Relaxed point defects in Cu2Al2Se3S (C2)

Each is one defect in a periodic cell, named by the atoms that it adds and removes. Nearby atoms may have rearranged, and its site needn't be the most stable one. Unless it was free, the lattice is the bulk crystal's, which may come from another functional.

Ag in place of one Al atom (AgAl11Cu12S6Se18, charge -1, atomic moments summing to 0.8 μB), loosely relaxed in r2SCAN:
48
Lattice="3.6268 -8.2794 4.9355 3.6268 8.2794 4.9355 -4.9298 0 9.8689" pbc="T T T"
Se 1.18 -1.404 3.669
Se 1.245 4.136 3.855
Cu -0.731 -0.01 4.273
Se 3.582 1.261 4.937
Cu 1.813 -2.722 5.597
Cu 1.847 2.807 5.733
Se -0.025 1.3 6.192
Ag 4.124 -5.64 6.8
Al 4.188 -0.122 6.791
Al 4.193 5.45 6.789
S 2.394 -1.413 7.396
S 2.215 -7.078 7.458
S 2.423 4.17 7.463
Al 0.576 -5.722 8.019
Al 0.607 -0.131 8
Al 0.595 5.414 8.018
Se -1.248 -1.496 8.62
Se 4.849 1.286 8.612
Se -1.255 4.038 8.643
Cu 2.965 -2.771 9.139
Cu -3.063 0.021 9.137
Cu 3.022 2.769 9.153
Se 1.155 -4.267 9.861
Se 1.228 1.275 9.85
Se 1.115 6.782 9.915
Cu -0.629 -2.786 10.589
Cu 5.4 -0.045 10.586
Cu -0.56 2.736 10.591
Se -2.35 1.245 11.034
Se 3.546 -1.494 11.118
Se 3.605 4.044 11.137
Al 1.715 -5.639 11.741
Al 1.716 5.366 11.747
Al 1.718 -0.108 11.755
S -0.082 -6.895 12.342
S -0.047 -1.405 12.309
S -0.097 4.141 12.335
Al -1.869 -5.566 12.922
Al -1.841 -0.098 12.869
Al -1.9 5.419 12.995
Se 2.27 1.297 13.598
Cu 0.509 -2.759 14.034
Cu 0.409 2.766 14.067
Se -1.344 -4.101 14.661
Se -1.265 6.867 14.802
Cu 2.949 0.012 15.555
Se 1.112 -1.487 16.046
Se 1.088 4.062 15.988

Ag in place of one Al atom (AgAl11Cu12S6Se18, charge +1, atomic moments summing to 2.5 μB), loosely relaxed in r2SCAN:
48
Lattice="3.6268 -8.2794 4.9355 3.6268 8.2794 4.9355 -4.9298 0 9.8689" pbc="T T T"
Se 1.176 -1.415 3.689
Se 1.242 4.104 3.832
Cu -0.733 -0.013 4.251
Se 3.605 1.271 4.952
Cu 1.823 -2.729 5.602
Cu 1.845 2.793 5.712
Se -0.029 1.295 6.174
Ag 4.134 -5.704 6.814
Al 4.204 -0.124 6.805
Al 4.202 5.439 6.794
S 2.406 -1.422 7.401
S 2.425 4.153 7.44
S 2.197 -7.075 7.458
Al 0.551 -5.682 8.008
Al 0.612 -0.132 7.989
Al 0.605 5.404 8.009
Se -1.249 -1.49 8.635
Se 4.845 1.289 8.628
Se -1.261 4.045 8.637
Cu 2.989 -2.793 9.149
Cu -3.067 0.018 9.156
Cu 3.002 2.765 9.151
Se 1.224 1.27 9.849
Se 1.165 -4.256 9.856
Se 1.12 6.791 9.903
Cu -0.611 -2.788 10.587
Cu 5.413 -0.043 10.593
Cu -0.555 2.727 10.557
Se -2.333 1.243 11.042
Se 3.567 -1.493 11.101
Se 3.603 4.056 11.111
Al 1.715 -5.641 11.738
Al 1.719 5.378 11.75
Al 1.715 -0.112 11.752
S -0.08 -6.91 12.342
S -0.053 -1.421 12.322
S -0.081 4.112 12.325
Al -1.869 -5.58 12.922
Al -1.831 -0.104 12.909
Al -1.864 5.405 12.976
Se 2.28 1.289 13.6
Cu 0.485 -2.782 14.054
Cu 0.431 2.763 14.077
Se -1.345 -4.121 14.705
Se -1.27 6.858 14.803
Cu 2.951 -0.003 15.545
Se 1.126 -1.501 16.042
Se 1.11 4.066 15.998

Ag in place of one Al atom (AgAl11Cu12S6Se18, charge +3, atomic moments summing to 0.8 μB), loosely relaxed in r2SCAN:
48
Lattice="3.6268 -8.2794 4.9355 3.6268 8.2794 4.9355 -4.9298 0 9.8689" pbc="T T T"
Se 1.18 -1.411 3.695
Se 1.229 4.085 3.824
Cu -0.728 -0.012 4.248
Se 3.616 1.302 4.957
Cu 1.831 -2.725 5.602
Cu 1.843 2.788 5.711
Se -0.03 1.296 6.168
Ag 4.163 -5.721 6.8
Al 4.194 -0.115 6.811
Al 4.213 5.431 6.794
S 2.224 -7.08 7.449
S 2.404 -1.43 7.408
S 2.421 4.152 7.438
Al 0.553 -5.672 7.995
Al 0.6 -0.13 7.988
Al 0.605 5.417 8.008
Se 4.823 1.285 8.649
Se -1.282 4.062 8.639
Se -1.256 -1.503 8.656
Cu 2.987 -2.807 9.156
Cu -3.07 0.001 9.161
Cu 2.981 2.764 9.155
Se 1.17 -4.258 9.851
Se 1.207 1.28 9.855
Se 1.122 6.813 9.903
Cu -0.565 2.732 10.53
Cu -0.59 -2.792 10.588
Cu 5.421 -0.044 10.597
Se -2.327 1.239 11.017
Se 3.575 -1.484 11.083
Se 3.611 4.067 11.095
Al 1.71 -5.644 11.743
Al 1.714 5.381 11.747
Al 1.715 -0.104 11.761
S -0.058 -1.421 12.325
S -0.087 4.096 12.314
S -0.078 -6.925 12.353
Al -1.877 -5.604 12.926
Al -1.824 -0.091 12.933
Al -1.865 5.406 12.957
Se 2.292 1.293 13.609
Cu 0.461 -2.783 14.065
Cu 0.451 2.775 14.079
Se -1.348 -4.126 14.719
Se -1.275 6.853 14.801
Cu 2.948 -0.008 15.545
Se 1.12 -1.489 16.03
Se 1.133 4.06 16.008

Ni in place of one Al atom (Al11Cu12NiS6Se18, charge -1, atomic moments summing to 1.8 μB), relaxed in r2SCAN:
48
Lattice="3.6268 -8.2794 4.9355 3.6268 8.2794 4.9355 -4.9298 0 9.8689" pbc="T T T"
Se 1.204 -1.458 3.698
Se 1.216 4.025 3.653
Cu -0.681 0.008 4.196
Se 3.608 1.271 4.944
Se 3.661 -4.269 4.986
Cu 1.881 -2.786 5.619
Cu 1.823 2.814 5.635
Se -0.029 1.294 6.17
Al 4.194 -0.127 6.798
Al 4.194 5.423 6.801
Ni 4.101 -5.736 6.856
S 2.295 -6.968 7.412
S 2.398 -1.408 7.397
S 2.405 4.134 7.403
Al 0.576 -5.685 8.003
Al 0.615 -0.12 7.994
Al 0.601 5.397 8
Se -1.259 -1.459 8.635
Se 4.836 1.286 8.625
Se -1.26 4.049 8.634
Cu 3.016 -2.808 9.117
Cu 2.993 2.778 9.147
Cu -3.082 0.056 9.198
Se 1.161 -4.258 9.861
Se 1.195 1.277 9.859
Se 1.152 6.791 9.877
Cu -0.625 -2.774 10.591
Cu 5.426 -0.024 10.598
Cu -0.6 2.739 10.602
Se 3.563 -1.501 11.099
Se -2.482 1.361 11.115
Se 3.598 4.06 11.122
Al 1.721 -5.64 11.74
Al 1.709 -0.13 11.737
Al 1.725 5.399 11.746
S -0.07 -6.911 12.344
S -0.084 -1.394 12.33
S -0.06 4.133 12.344
Al -1.878 -0.074 12.888
Al -1.844 -5.601 12.988
Al -1.884 5.387 12.951
Se 2.307 1.279 13.575
Cu 0.448 -2.789 14.061
Cu 0.463 2.77 14.094
Se -1.285 6.813 14.797
Cu 2.977 0.004 15.543
Se 1.127 -1.478 16.038
Se 1.123 4.051 16.057

Ni in place of one Al atom (Al11Cu12NiS6Se18, charge +1, atomic moments summing to 1.8 μB), relaxed in r2SCAN:
48
Lattice="3.6268 -8.2794 4.9355 3.6268 8.2794 4.9355 -4.9298 0 9.8689" pbc="T T T"
Se 1.196 -1.457 3.696
Se 1.182 3.996 3.654
Cu -0.69 0.012 4.185
Se 3.626 1.291 4.941
Se 3.643 -4.252 4.996
Cu 1.867 -2.76 5.621
Cu 1.825 2.793 5.63
Se -0.031 1.288 6.17
Ni 4.16 -5.683 6.801
Al 4.189 -0.105 6.812
Al 4.192 5.403 6.799
S 2.413 -6.934 7.391
S 2.406 -1.417 7.415
S 2.386 4.126 7.401
Al 0.627 -5.662 7.979
Al 0.595 -0.132 7.995
Al 0.597 5.409 8.009
Se -1.295 4.062 8.642
Se -1.276 -1.479 8.655
Se 4.818 1.293 8.656
Cu 3.004 -2.819 9.149
Cu -3.102 0.014 9.205
Cu 2.958 2.767 9.151
Se 1.17 -4.254 9.864
Se 1.159 1.283 9.864
Se 1.156 6.812 9.879
Cu -0.61 -2.785 10.598
Cu 5.448 -0.007 10.637
Cu -0.634 2.726 10.574
Se 3.593 -1.482 11.093
Se -2.505 1.333 11.097
Se 3.61 4.066 11.1
Al 1.712 -5.651 11.747
Al 1.725 -0.111 11.744
Al 1.718 5.396 11.745
S -0.074 -1.393 12.33
S -0.078 4.112 12.33
S -0.081 -6.924 12.358
Al -1.867 -0.083 12.919
Al -1.894 5.384 12.935
Al -1.863 -5.614 12.972
Se 2.362 1.29 13.573
Cu 0.432 -2.779 14.079
Cu 0.499 2.758 14.071
Se -1.305 6.798 14.796
Cu 2.973 -0.003 15.541
Se 1.117 -1.47 16.033
Se 1.132 4.043 16.044

Ni in place of one Al atom (Al11Cu12NiS6Se18, charge +3), relaxed in r2SCAN:
48
Lattice="3.6268 -8.2794 4.9355 3.6268 8.2794 4.9355 -4.9298 0 9.8689" pbc="T T T"
Se 1.156 3.97 3.646
Se 1.184 -1.447 3.725
Cu -0.697 0.023 4.18
Se 3.623 6.822 4.933
Se 3.625 1.316 4.958
Se 3.643 -4.246 5.05
Cu 1.865 -2.765 5.626
Cu 1.8 2.79 5.639
Se -0.053 1.301 6.155
Ni 4.15 -5.689 6.817
Al 4.192 -0.091 6.829
Al 4.194 5.416 6.805
S 2.419 -6.91 7.397
S 2.406 -1.416 7.416
S 2.374 4.141 7.388
Al 0.603 -5.623 7.969
Al 0.585 -0.124 7.987
Al 0.578 5.422 7.998
Se -1.288 -1.468 8.668
Se 4.799 1.308 8.681
Cu 2.918 2.777 9.14
Cu 3.012 -2.82 9.154
Cu -3.113 0.041 9.194
Se 1.16 -4.228 9.855
Se 1.141 1.289 9.868
Se 1.135 6.839 9.866
Cu -0.619 -2.77 10.597
Cu 5.463 0.015 10.644
Cu -0.658 2.724 10.55
Se 3.597 -1.457 11.075
Se -2.545 1.363 11.096
Se 3.595 4.085 11.07
Al 1.692 -5.631 11.743
Al 1.707 5.418 11.742
Al 1.706 -0.105 11.752
S -0.096 -1.398 12.343
S -0.077 4.099 12.316
S -0.099 -6.918 12.353
Al -1.869 -0.064 12.945
Al -1.874 5.378 12.936
Al -1.879 -5.612 12.987
Se 2.308 -4.201 13.58
Se 2.348 1.315 13.575
Cu 0.411 -2.773 14.105
Cu 0.489 2.785 14.09
Cu 2.946 0.008 15.523
Se 1.116 -1.475 16.042
Se 1.137 4.057 16.061

Ni in place of one Al atom (Al11Cu12NiS6Se18, charge -3), loosely relaxed in r2SCAN:
48
Lattice="3.6268 -8.2794 4.9355 3.6268 8.2794 4.9355 -4.9298 0 9.8689" pbc="T T T"
Se 1.232 -1.454 3.673
Cu -0.681 -0.089 4.319
Se 3.609 1.282 4.921
Se 3.621 -4.278 5.007
Cu 1.885 -2.742 5.608
Cu 1.835 2.859 5.61
Se -0.027 1.309 6.19
Al 4.192 -0.112 6.775
Al 4.188 5.437 6.791
Ni 3.521 -5.547 7.028
S 2.357 -7.289 7.396
S 2.39 -1.377 7.395
S 2.398 4.154 7.417
Al 1.153 -5.509 7.823
Al 0.607 -0.109 8.013
Al 0.581 5.402 8.021
Se 4.754 -4.264 8.588
Se -1.273 -1.455 8.637
Se 4.832 1.294 8.607
Se -1.273 4.036 8.658
Cu 2.996 -2.755 9.128
Cu -3.073 0.11 9.243
Cu 2.98 2.779 9.159
Se 1.154 -4.219 9.904
Se 1.172 1.289 9.879
Se 1.097 6.768 9.929
Cu 5.427 -0.126 10.482
Cu -0.646 -2.739 10.63
Cu -0.724 2.669 10.648
Se 3.527 -1.501 11.135
Se 3.6 4.109 11.091
Se -2.682 1.43 11.189
Al 1.705 -5.626 11.744
Al 1.754 -0.045 11.817
Al 1.696 5.359 11.769
S -0.084 -6.902 12.344
S -0.059 -1.337 12.345
S -0.096 4.102 12.344
Al -1.895 -0.023 12.813
Al -1.841 -5.547 13.006
Al -1.961 5.325 12.956
Se 2.5 1.433 13.5
Cu 0.398 -2.793 14.068
Cu 0.536 2.708 14.061
Se -1.259 6.777 14.747
Cu 2.924 0.096 15.466
Se 1.125 -1.467 16.035
Se 1.105 4.052 16.03

Ni in place of one Al atom (Al11Cu12NiS6Se18, charge -2, atomic moments summing to 1 μB), relaxed in r2SCAN:
48
Lattice="3.6268 -8.2794 4.9355 3.6268 8.2794 4.9355 -4.9298 0 9.8689" pbc="T T T"
Se 1.181 -1.419 3.695
Se 1.209 3.989 3.699
Cu -0.723 0.049 4.201
Se 3.59 1.268 4.95
Cu 1.869 -2.777 5.605
Cu 1.831 2.836 5.686
Se -0.032 1.303 6.186
Ni 4.104 -5.668 6.821
Al 4.184 -0.135 6.795
Al 4.181 5.459 6.803
S 2.345 -6.91 7.412
S 2.387 -1.413 7.398
S 2.411 4.161 7.444
Al 0.606 -5.706 8.005
Al 0.61 -0.119 8
Al 0.591 5.411 8.009
Se -1.274 -1.449 8.631
Se 4.834 1.286 8.611
Se -1.266 4.056 8.636
Cu 3.027 -2.806 9.119
Cu -3.095 0.078 9.204
Cu 3.005 2.778 9.163
Se 1.148 -4.25 9.867
Se 1.198 1.281 9.862
Se 1.136 6.799 9.893
Cu -0.642 -2.765 10.591
Cu 5.421 0.024 10.629
Cu -0.619 2.739 10.609
Se 3.56 -1.484 11.108
Se -2.506 1.381 11.12
Se 3.591 4.062 11.143
Al 1.71 -5.634 11.742
Al 1.705 -0.121 11.746
Al 1.713 5.396 11.752
S -0.089 -6.896 12.337
S -0.093 -1.376 12.323
S -0.082 4.146 12.339
Al -1.896 -0.048 12.862
Al -1.866 -5.56 12.965
Al -1.932 5.365 12.989
Se 2.299 1.292 13.58
Cu 0.423 -2.786 14.04
Cu 0.431 2.765 14.081
Se -1.299 -4.26 14.804
Se -1.306 6.839 14.799
Cu 2.948 0.001 15.55
Se 1.108 -1.501 16.047
Se 1.088 4.071 16.018

Ni in place of one Al atom (Al11Cu12NiS6Se18, atomic moments summing to 2.6 μB), relaxed in r2SCAN:
48
Lattice="3.6268 -8.2794 4.9355 3.6268 8.2794 4.9355 -4.9298 0 9.8689" pbc="T T T"
Se 1.197 -1.457 3.697
Se 1.191 4.006 3.657
Cu -0.691 0.014 4.183
Se 3.619 1.28 4.941
Se 3.641 -4.257 4.987
Cu 1.866 -2.769 5.622
Cu 1.819 2.802 5.635
Se -0.034 1.288 6.169
Ni 4.153 -5.693 6.81
Al 4.193 -0.116 6.805
Al 4.189 5.412 6.801
S 2.383 -6.926 7.4
S 2.404 -1.41 7.406
S 2.393 4.128 7.403
Al 0.613 -5.661 7.992
Al 0.605 -0.128 7.994
Al 0.598 5.401 8.006
Se -1.266 -1.473 8.642
Se 4.828 1.286 8.643
Se -1.278 4.052 8.641
Cu 3.012 -2.805 9.136
Cu 2.973 2.768 9.148
Cu -3.096 0.027 9.183
Se 1.166 -4.249 9.866
Se 1.171 1.274 9.866
Se 1.156 6.804 9.877
Cu -0.627 -2.776 10.598
Cu 5.445 -0.003 10.633
Cu -0.633 2.724 10.593
Se 3.588 -1.485 11.099
Se -2.505 1.322 11.106
Se 3.601 4.061 11.108
Al 1.717 -5.643 11.74
Al 1.72 -0.123 11.745
Al 1.722 5.396 11.745
S -0.077 -6.913 12.347
S -0.074 -1.401 12.337
S -0.073 4.12 12.332
Al -1.865 -0.09 12.909
Al -1.891 5.379 12.945
Al -1.859 -5.61 12.974
Se 2.348 1.289 13.571
Cu 0.444 -2.785 14.08
Cu 0.483 2.763 14.08
Se -1.299 6.804 14.797
Cu 2.973 0.001 15.54
Se 1.123 -1.478 16.04
Se 1.122 4.049 16.05

Ni in place of one Al atom (Al11Cu12NiS6Se18, charge +2, atomic moments summing to 0.9 μB), relaxed in r2SCAN:
48
Lattice="3.6268 -8.2794 4.9355 3.6268 8.2794 4.9355 -4.9298 0 9.8689" pbc="T T T"
Se 1.188 3.987 3.635
Se 1.208 -1.442 3.695
Cu -0.676 0.027 4.171
Se 3.657 -4.252 5.002
Cu 1.891 -2.751 5.608
Cu 1.834 2.812 5.626
Se -0.021 1.301 6.156
Ni 4.18 -5.693 6.791
Al 4.205 -0.094 6.81
Al 4.208 5.408 6.797
S 2.421 -6.919 7.381
S 2.424 -1.411 7.406
S 2.401 4.13 7.403
Al 0.63 -5.635 7.969
Al 0.612 -0.118 7.988
Al 0.612 5.417 8.003
Se -1.289 4.079 8.639
Se -1.261 -1.468 8.66
Se 4.829 1.294 8.663
Cu 3.019 -2.817 9.145
Cu -3.092 0.02 9.193
Cu 2.972 2.77 9.155
Se 1.186 -4.243 9.859
Se 1.175 1.286 9.863
Se 1.167 6.835 9.872
Cu -0.62 2.731 10.545
Cu -0.586 -2.769 10.594
Cu 5.461 -0.003 10.639
Se 3.61 -1.476 11.086
Se -2.49 1.348 11.081
Se 3.629 4.088 11.084
Al 1.725 -5.639 11.745
Al 1.74 -0.103 11.747
Al 1.737 5.414 11.74
S -0.067 -1.384 12.333
S -0.055 4.11 12.306
S -0.067 -6.92 12.351
Al -1.85 -0.061 12.928
Al -1.865 5.377 12.928
Al -1.855 -5.615 12.969
Se 2.378 1.308 13.574
Cu 0.436 -2.774 14.085
Cu 0.515 2.78 14.068
Se -1.287 1.321 14.812
Se -1.293 6.805 14.791
Cu 2.977 -0.004 15.535
Se 1.132 -1.472 16.028
Se 1.158 4.054 16.048
